Relaxed structures from a DFT study of an ordered monolayer of the alkyne C6H10 (R-C≡CH → RCC* + ½ H2, R = butyl) on bare TiN(100)

They can include metastable forms, forms that only their symmetry keeps from distorting, and reference structures, such as a clean host or a free molecule. Many lattices were held, and may come from another functional. Learned potentials proposed many of the starting structures, and made any amorphous part.

A slab (12 C, 18 H, 20 N and 20 Ti atoms), relaxed in rev-vdW-DF2 with the first 20 atoms held:
70
Lattice="0 10.77 0 -4.1423 -0.8285 0 0 0 36" pbc="T T F"
Ti -2.071 -0.414 1
N 0 0 1
N -2.485 1.657 1
Ti -0.414 2.071 1
Ti -2.9 3.728 1
N -0.828 4.142 1
N -3.314 5.799 1
Ti -1.243 6.213 1
Ti -3.728 7.87 1
N -1.657 8.285 1
N -2.071 -0.414 3.112
Ti 0 0 3.112
Ti -2.485 1.657 3.112
N -0.414 2.071 3.112
N -2.9 3.728 3.112
Ti -0.828 4.142 3.112
Ti -3.314 5.799 3.112
N -1.243 6.214 3.112
N -3.728 7.87 3.112
Ti -1.657 8.285 3.112
N -2.49 1.649 5.25
Ti -0.418 2.067 5.234
Ti -2.894 3.698 5.233
N -0.828 4.146 5.25
N -3.313 5.795 5.25
Ti -1.246 6.241 5.238
Ti -3.727 7.872 5.229
Ti -2.075 10.353 5.239
N -0.003 -0.001 5.254
N -1.655 8.289 5.252
N -2.081 -0.404 7.32
N -0.441 2.06 7.32
N -2.901 3.742 7.342
Ti -0.822 4.129 7.257
Ti -3.313 5.809 7.251
N -3.702 7.867 7.316
Ti -0.009 10.763 7.271
N -1.238 6.208 7.378
Ti -2.485 1.651 7.485
Ti -1.659 8.278 7.506
C -2.82 1.743 9.539
C -1.407 8.608 9.533
C -0.925 9.207 10.503
C -3.473 1.959 10.566
H -1.599 4.386 10.679
H -3.986 -0.75 11.204
H -0.156 5.253 11.244
C -0.89 4.477 11.524
C -0.312 9.929 11.609
C -0.171 3.126 11.704
H -0.935 2.337 11.844
H -3.044 6.23 11.775
H -3.617 8.499 12.005
H -2.048 0.209 12.35
H -1.612 7.047 12.415
H -3.711 2.328 12.634
C -2.34 6.247 12.625
C -1.637 4.902 12.788
C -1.273 10.301 12.751
H -2.369 4.119 13.058
H -1.798 9.396 13.102
H -4.054 0.177 13.543
H -2.908 6.522 13.53
H -0.921 4.955 13.631
C -0.545 0.188 13.923
H -3.992 9.397 14.373
H -2.171 1.489 14.579
C -1.479 0.739 15
H -2.09 -0.058 15.452
H -0.912 1.228 15.808

A slab (12 C, 18 H, 20 N and 20 Ti atoms), relaxed in rev-vdW-DF2 with the first 20 atoms held:
70
Lattice="5.7992 3.3138 0 -3.3138 5.7992 0 0 0 36" pbc="T T F"
N 0 0 1
Ti -0.414 2.071 1
N 1.657 2.485 1
Ti 3.728 2.9 1
N -0.828 4.142 1
Ti 1.243 4.556 1
N 3.314 4.971 1
Ti -1.243 6.213 1
N 0.828 6.628 1
Ti 2.9 7.042 1
Ti 0 0 3.112
N -0.414 2.071 3.112
Ti 1.657 2.485 3.112
N 3.728 2.9 3.112
Ti -0.828 4.142 3.112
N 1.243 4.557 3.112
Ti 3.314 4.971 3.112
N -1.243 6.213 3.112
Ti 0.828 6.628 3.112
N 2.9 7.042 3.112
Ti -0.451 2.044 5.232
Ti 3.754 2.923 5.243
Ti 1.28 4.551 5.24
Ti -1.27 6.217 5.225
Ti 2.898 7.04 5.224
N 1.655 2.483 5.26
N -0.819 4.141 5.252
N 3.309 4.971 5.263
N -3.311 5.796 5.251
N 0.822 6.627 5.256
Ti -0.839 4.148 7.248
N -0.425 2.088 7.321
Ti 1.65 2.471 7.27
N -1.207 6.209 7.306
Ti 0.844 6.619 7.261
N 2.897 7.061 7.296
N 3.726 2.89 7.398
N 1.223 4.542 7.362
Ti 3.302 4.965 7.527
Ti 2.487 9.106 7.466
C 0.381 0.296 9.481
C 3.084 5.382 9.562
C 0.681 1.028 10.431
C 2.855 5.993 10.614
H 2.862 2.722 11.166
H 0.388 2.916 11.235
C 0.859 1.958 11.527
H 2.051 7.686 11.539
C 2.617 6.779 11.823
H -1.279 4.491 11.859
C 2.295 2.242 11.985
H -0.506 7.094 12.228
H 0.28 1.599 12.399
H 1.975 6.21 12.524
C -1.892 3.887 12.553
H -1.311 2.985 12.796
H 4.235 3.982 12.9
H 1.689 4.073 12.928
C 2.255 3.165 13.202
H -2.682 5.605 13.606
C 3.635 3.55 13.717
C -2.145 4.672 13.84
H 1.676 2.676 14.009
H -0.166 5.585 13.963
H 4.171 2.669 14.101
H 3.579 4.292 14.531
H 2.983 7.401 14.498
C -0.856 5 14.594
H -0.327 4.081 14.897
H -1.058 5.589 15.502

A slab (12 C, 18 H, 20 N and 20 Ti atoms), relaxed in rev-vdW-DF2 with the first 20 atoms held:
70
Lattice="0 10.77 0 -4.1423 -0.8285 0 0 0 36" pbc="T T F"
Ti -2.071 -0.414 1
N 0 0 1
N -2.485 1.657 1
Ti -0.414 2.071 1
Ti -2.9 3.728 1
N -0.828 4.142 1
N -3.314 5.799 1
Ti -1.243 6.213 1
Ti -3.728 7.87 1
N -1.657 8.285 1
N -2.071 -0.414 3.112
Ti 0 0 3.112
Ti -2.485 1.657 3.112
N -0.414 2.071 3.112
N -2.9 3.728 3.112
Ti -0.828 4.142 3.112
Ti -3.314 5.799 3.112
N -1.243 6.214 3.112
N -3.728 7.87 3.112
Ti -1.657 8.285 3.112
Ti -2.059 -0.392 5.233
Ti -0.426 2.062 5.236
Ti -2.912 3.736 5.246
N -3.311 5.799 5.248
Ti -1.24 6.214 5.226
Ti -3.715 7.861 5.248
N -2.499 1.66 5.264
N -0.837 4.141 5.254
N -1.648 8.289 5.25
N -4.13 9.942 5.263
N -0.496 2.095 7.275
Ti -0.851 4.145 7.262
N -1.222 6.22 7.315
Ti -1.639 8.281 7.255
N -2.002 10.327 7.271
Ti -4.111 -0.788 7.374
Ti -2.521 1.623 7.432
N -2.921 3.711 7.368
N -3.71 7.886 7.371
Ti -3.321 5.805 7.495
C -3.181 0.619 9.269
C -3.038 5.845 9.552
C -3.767 -0.314 9.86
H -1.031 9.787 10.408
C -2.457 5.915 10.64
C -0.206 10.374 10.855
H -3.585 8.803 11.165
H -1.6 0.986 11.759
H -1.061 6.917 11.82
C -1.719 6.03 11.891
H -1.034 5.166 11.992
C -0.749 0.36 12.083
H -4.114 0.222 12.456
H -1.922 9.46 12.801
H -3.335 6.952 12.994
C -2.602 6.14 13.146
C -1.178 10.177 13.198
H -3.187 5.212 13.263
H -0.306 9.572 13.507
H -2.635 0.724 14.154
H -1.193 7.33 14.259
C -1.75 0.123 14.421
C -1.793 6.417 14.412
H -1.066 5.598 14.567
H -1.006 0.807 14.863
H -2.054 10.177 15.202
H -3.366 7.417 15.551
C -2.65 6.584 15.666
H -3.233 5.675 15.881
H -2.027 6.8 16.549

A slab (6 C, 9 H, 12 N and 12 Ti atoms), relaxed in rev-vdW-DF2 with the first 12 atoms held:
39
Lattice="-3.3138 5.7992 0 -4.1423 -0.8285 0 0 0 36" pbc="T T F"
Ti -2.071 -0.414 1
N 0 0 1
Ti -4.557 1.243 1
N -2.485 1.657 1
N -4.971 3.314 1
Ti -2.9 3.728 1
N -2.071 -0.414 3.112
Ti 0 0 3.112
N -4.557 1.243 3.112
Ti -2.485 1.657 3.112
Ti -4.971 3.314 3.112
N -2.9 3.728 3.112
Ti -2.077 -0.382 5.235
Ti -4.558 1.251 5.237
N -3.312 5.794 5.249
N -2.485 1.658 5.252
N -4.972 3.321 5.256
Ti -2.892 3.693 5.252
Ti -4.142 -0.818 7.252
N -4.555 1.243 7.335
Ti -4.973 3.313 7.29
N -5.382 5.372 7.324
N -2.904 3.738 7.383
Ti -2.479 1.648 7.476
C -2.434 1.383 9.549
H -5.527 2.864 9.577
H -4.803 4.545 9.716
C -5.078 3.622 10.255
C -2.516 1.044 10.732
H -4.164 3.158 10.651
H -7.019 4.328 10.898
C -6.093 3.94 11.355
H -2.224 3.822 11.852
C -2.737 0.61 12.106
H -3.825 0.686 12.31
C -5.597 4.959 12.399
H -4.497 4.924 12.466
H -2.243 1.301 12.817
H -5.979 4.693 13.4

A slab (6 C, 9 H, 12 N and 12 Ti atoms), relaxed in rev-vdW-DF2 with the first 12 atoms held:
39
Lattice="-3.3138 5.7992 0 -4.1423 -0.8285 0 0 0 36" pbc="T T F"
Ti -2.071 -0.414 1
N 0 0 1
Ti -4.557 1.243 1
N -2.485 1.657 1
N -4.971 3.314 1
Ti -2.9 3.728 1
N -2.071 -0.414 3.112
Ti 0 0 3.112
N -4.557 1.243 3.112
Ti -2.485 1.657 3.112
Ti -4.971 3.314 3.112
N -2.9 3.728 3.112
Ti -2.081 -0.374 5.236
Ti -4.556 1.243 5.232
Ti -2.895 3.69 5.247
N -2.486 1.659 5.254
N -4.974 3.321 5.255
N -3.315 5.791 5.253
Ti -0.008 0.009 7.261
N -4.548 1.25 7.327
Ti -4.973 3.307 7.26
N -5.388 5.364 7.335
N -2.907 3.738 7.389
Ti -2.494 1.662 7.492
C -2.271 1.422 9.543
C -1.853 0.966 10.613
H -4.037 4.24 10.972
H -5.717 4.262 11.531
C -1.352 0.343 11.826
C -4.696 4.605 11.783
H -4.455 -0.149 12.008
H -3.758 2.071 12.258
H -1.938 0.686 12.701
H -5.382 2.146 12.965
C -4.34 2.477 13.102
C -4.259 3.999 13.116
H -3.228 4.327 13.344
H -4.895 4.406 13.926
H -3.962 2.034 14.038

A slab (6 C, 9 H, 12 N and 12 Ti atoms), relaxed in rev-vdW-DF2 with the first 12 atoms held:
39
Lattice="-3.3138 5.7992 0 -4.1423 -0.8285 0 0 0 36" pbc="T T F"
Ti -2.071 -0.414 1
N 0 0 1
Ti -4.557 1.243 1
N -2.485 1.657 1
N -4.971 3.314 1
Ti -2.9 3.728 1
N -2.071 -0.414 3.112
Ti 0 0 3.112
N -4.557 1.243 3.112
Ti -2.485 1.657 3.112
Ti -4.971 3.314 3.112
N -2.9 3.728 3.112
Ti -2.076 -0.374 5.244
Ti -4.556 1.243 5.232
Ti -2.891 3.688 5.24
N -2.486 1.656 5.253
N -4.971 3.323 5.255
N -3.31 5.791 5.255
Ti -4.141 -0.82 7.26
N -4.568 1.239 7.321
Ti -4.966 3.305 7.261
N -2.897 3.745 7.357
N -5.377 5.373 7.374
Ti -2.478 1.657 7.494
C -2.727 1.696 9.552
C -3.274 1.745 10.659
H -6.117 5.018 11.648
H -5.051 1.54 11.707
C -3.99 1.773 11.926
H -3.656 5.692 12.165
H -3.977 2.798 12.34
C -3.47 -0.673 12.523
C -3.461 0.785 12.984
H -2.434 1.07 13.278
H -6.352 3.123 13.294
C -6.356 4.169 13.635
H -4.086 0.89 13.89
H -5.339 4.407 13.992
H -7.034 4.239 14.503

A slab (12 C, 18 H, 28 N and 28 Ti atoms), relaxed in rev-vdW-DF2 with the first 28 atoms held:
86
Lattice="-5.7992 7.4561 0 -5.7992 -3.3138 0 0 0 36" pbc="T T F"
Ti -6.214 -1.243 1
N -4.142 -0.829 1
Ti -2.071 -0.414 1
N 0 0 1
N -6.628 0.828 1
Ti -4.557 1.243 1
N -2.485 1.657 1
N -9.113 2.485 1
Ti -7.042 2.9 1
N -4.971 3.314 1
Ti -2.9 3.728 1
Ti -9.527 4.556 1
N -7.456 4.971 1
Ti -5.385 5.385 1
N -6.214 -1.243 3.112
Ti -4.142 -0.829 3.112
N -2.071 -0.414 3.112
Ti 0 0 3.112
Ti -6.628 0.828 3.112
N -4.557 1.243 3.112
Ti -2.485 1.657 3.112
Ti -9.113 2.485 3.112
N -7.042 2.9 3.112
Ti -4.971 3.314 3.112
N -2.9 3.728 3.112
N -9.527 4.557 3.112
Ti -7.456 4.971 3.112
N -5.385 5.385 3.112
Ti -6.213 -1.243 5.234
Ti -2.04 -0.408 5.233
Ti -8.668 0.417 5.221
Ti -4.589 1.231 5.236
N -9.112 2.485 5.248
Ti -7.04 2.882 5.223
N -4.966 3.317 5.247
Ti -9.556 4.552 5.234
Ti -5.386 5.406 5.23
N -5.8 -3.31 5.251
N -4.134 -0.827 5.256
N -6.626 0.825 5.256
N -2.494 1.652 5.253
N -7.461 4.967 5.252
Ti -4.975 3.309 7.244
N -6.218 -1.229 7.33
Ti -4.153 -0.834 7.261
Ti -2.478 1.66 7.255
Ti -9.102 2.477 7.256
N -7.038 2.916 7.333
N -2.925 3.716 7.305
N -9.504 4.556 7.344
Ti -7.451 4.977 7.259
N -2.08 -0.419 7.374
N -4.553 1.242 7.393
N -5.381 5.375 7.356
Ti -6.621 0.834 7.489
Ti -5.798 7.443 7.477
C -5.67 -3.111 9.544
C -7.09 0.947 9.54
H -4.626 5.108 9.762
H -7.073 5.465 9.919
H -7.159 3.649 10.011
H -4.553 3.373 10.196
C -7.907 1.134 10.45
C -4.568 4.404 10.611
C -7.091 4.585 10.593
C -5.383 -2.704 10.673
H -3.563 -0.81 10.82
H -5.095 -0.028 11.246
H -8.005 4.663 11.201
C -9.036 1.355 11.348
C -5.826 4.593 11.458
C -4.308 -0.701 11.631
H -2.387 1.3 11.721
H -9.036 2.402 11.708
C -4.941 -2.08 11.911
H -5.758 5.557 11.994
H -5.889 3.797 12.224
H -3.16 4.03 12.246
H -3.945 1.968 12.26
H -10.004 4.726 12.425
H -5.786 -1.96 12.617
C -3.109 1.313 12.554
C -3.631 -0.09 12.854
H -2.801 -0.743 13.182
H -2.615 1.765 13.429
H -4.349 -0.052 13.694

A slab (12 C, 18 H, 28 N and 28 Ti atoms), relaxed in rev-vdW-DF2 with the first 28 atoms held:
86
Lattice="-5.7992 7.4561 0 -5.7992 -3.3138 0 0 0 36" pbc="T T F"
Ti -6.214 -1.243 1
N -4.142 -0.829 1
Ti -2.071 -0.414 1
N 0 0 1
N -6.628 0.828 1
Ti -4.557 1.243 1
N -2.485 1.657 1
N -9.113 2.485 1
Ti -7.042 2.9 1
N -4.971 3.314 1
Ti -2.9 3.728 1
Ti -9.527 4.556 1
N -7.456 4.971 1
Ti -5.385 5.385 1
N -6.214 -1.243 3.112
Ti -4.142 -0.829 3.112
N -2.071 -0.414 3.112
Ti 0 0 3.112
Ti -6.628 0.828 3.112
N -4.557 1.243 3.112
Ti -2.485 1.657 3.112
Ti -9.113 2.485 3.112
N -7.042 2.9 3.112
Ti -4.971 3.314 3.112
N -2.9 3.728 3.112
N -9.527 4.557 3.112
Ti -7.456 4.971 3.112
N -5.385 5.385 3.112
Ti -6.185 -1.23 5.239
Ti -2.089 -0.43 5.212
Ti -4.557 1.252 5.244
N -2.476 1.662 5.244
Ti -7.015 2.917 5.241
Ti -2.927 3.727 5.232
Ti -9.504 4.563 5.219
Ti -5.409 5.353 5.236
N -5.796 7.452 5.242
N -4.143 -0.825 5.259
N -6.633 0.831 5.259
N -9.115 2.483 5.252
N -4.97 3.31 5.26
N -7.457 4.97 5.273
Ti -5.8 -3.309 7.236
N -2.034 -0.355 7.242
Ti -2.481 1.668 7.238
Ti -9.12 2.472 7.25
Ti -6.608 0.823 7.267
N -7.077 2.899 7.328
N -9.564 4.503 7.269
N -6.202 -1.245 7.404
Ti -4.108 -0.853 7.371
N -8.691 0.417 7.387
N -4.535 1.226 7.361
Ti -7.498 5.006 7.442
N -5.4 5.391 7.384
Ti -4.972 3.31 7.491
C -8.505 5.753 9.262
C -5.318 3.096 9.557
C -3.593 -1.05 9.856
H -8.61 3.379 9.873
H -10.977 3.87 10.04
H -6.43 -0.033 10.099
H -5.456 5.469 10.438
H -6.099 -1.734 10.461
H -8.58 1.72 10.536
C -6.1 3.037 10.513
C -5.935 -0.708 10.827
H -4.306 0.711 10.801
C -8.551 2.79 10.809
C -4.428 -0.385 10.867
C -5.258 6.459 10.874
H -2.845 2.97 11.443
C -7.196 3.131 11.47
H -6.129 6.752 11.483
C -9.757 3.156 11.675
H -7.244 4.174 11.844
H -4.032 -0.686 11.859
H -2.389 1.322 11.918
H -9.592 4.162 12.105
C -6.593 -0.551 12.196
C -2.273 2.385 12.182
H -7.034 2.492 12.357
H -9.833 2.457 12.53
H -6.457 0.485 12.553
H -6.055 -1.193 12.92
H -2.745 2.54 13.166

A slab (12 C, 18 H, 28 N and 28 Ti atoms), relaxed in rev-vdW-DF2 with the first 28 atoms held:
86
Lattice="-5.7992 7.4561 0 -5.7992 -3.3138 0 0 0 36" pbc="T T F"
Ti -6.214 -1.243 1
N -4.142 -0.829 1
Ti -2.071 -0.414 1
N 0 0 1
N -6.628 0.828 1
Ti -4.557 1.243 1
N -2.485 1.657 1
N -9.113 2.485 1
Ti -7.042 2.9 1
N -4.971 3.314 1
Ti -2.9 3.728 1
Ti -9.527 4.556 1
N -7.456 4.971 1
Ti -5.385 5.385 1
N -6.214 -1.243 3.112
Ti -4.142 -0.829 3.112
N -2.071 -0.414 3.112
Ti 0 0 3.112
Ti -6.628 0.828 3.112
N -4.557 1.243 3.112
Ti -2.485 1.657 3.112
Ti -9.113 2.485 3.112
N -7.042 2.9 3.112
Ti -4.971 3.314 3.112
N -2.9 3.728 3.112
N -9.527 4.557 3.112
Ti -7.456 4.971 3.112
N -5.385 5.385 3.112
Ti -6.216 -1.244 5.249
Ti -2.041 -0.394 5.238
Ti -8.668 0.407 5.237
Ti -4.583 1.226 5.236
N -9.113 2.483 5.249
Ti -7.042 2.878 5.212
N -4.966 3.316 5.246
Ti -9.561 4.558 5.228
N -7.461 4.97 5.244
Ti -5.383 5.406 5.223
N -5.801 -3.309 5.256
N -4.135 -0.827 5.254
N -6.627 0.823 5.253
N -2.493 1.654 5.258
Ti -4.983 3.307 7.24
Ti -7.454 4.974 7.231
Ti -4.151 -0.834 7.272
N -4.55 1.241 7.344
Ti -2.478 1.663 7.289
Ti -9.107 2.484 7.253
N -7.05 2.928 7.304
N -9.502 4.554 7.334
N -6.216 -1.232 7.357
N -2.073 -0.423 7.368
N -2.914 3.725 7.363
N -5.384 5.364 7.361
Ti -6.63 0.839 7.476
Ti -5.796 7.416 7.487
C -6.653 1.272 9.534
H -1.954 1.392 9.647
C -11.365 4.227 9.566
H -3.634 2.12 9.737
H -4.52 -0.159 9.783
H -2.957 -1.05 9.945
C -2.762 1.765 10.314
C -5.104 -2.584 10.514
C -3.769 -0.546 10.504
C -6.751 1.945 10.566
H -2.329 2.638 10.826
H -5.637 4.41 10.838
C -3.193 0.648 11.264
C -4.497 -1.586 11.385
C -6.851 2.831 11.718
H -7.816 3.375 11.675
C -5.699 3.853 11.793
H -2.334 0.325 11.88
H -4.743 3.312 11.9
H -5.275 -1.069 11.979
H -3.964 1.037 11.955
H -3.792 -2.038 12.108
H -10.203 2.943 12.2
H -6.878 2.246 12.658
H -6.75 5.479 12.752
C -5.867 4.842 12.946
C -4.631 5.717 13.133
H -9.551 1.79 13.394
H -10.573 3.148 13.933
H -6.082 4.286 13.879
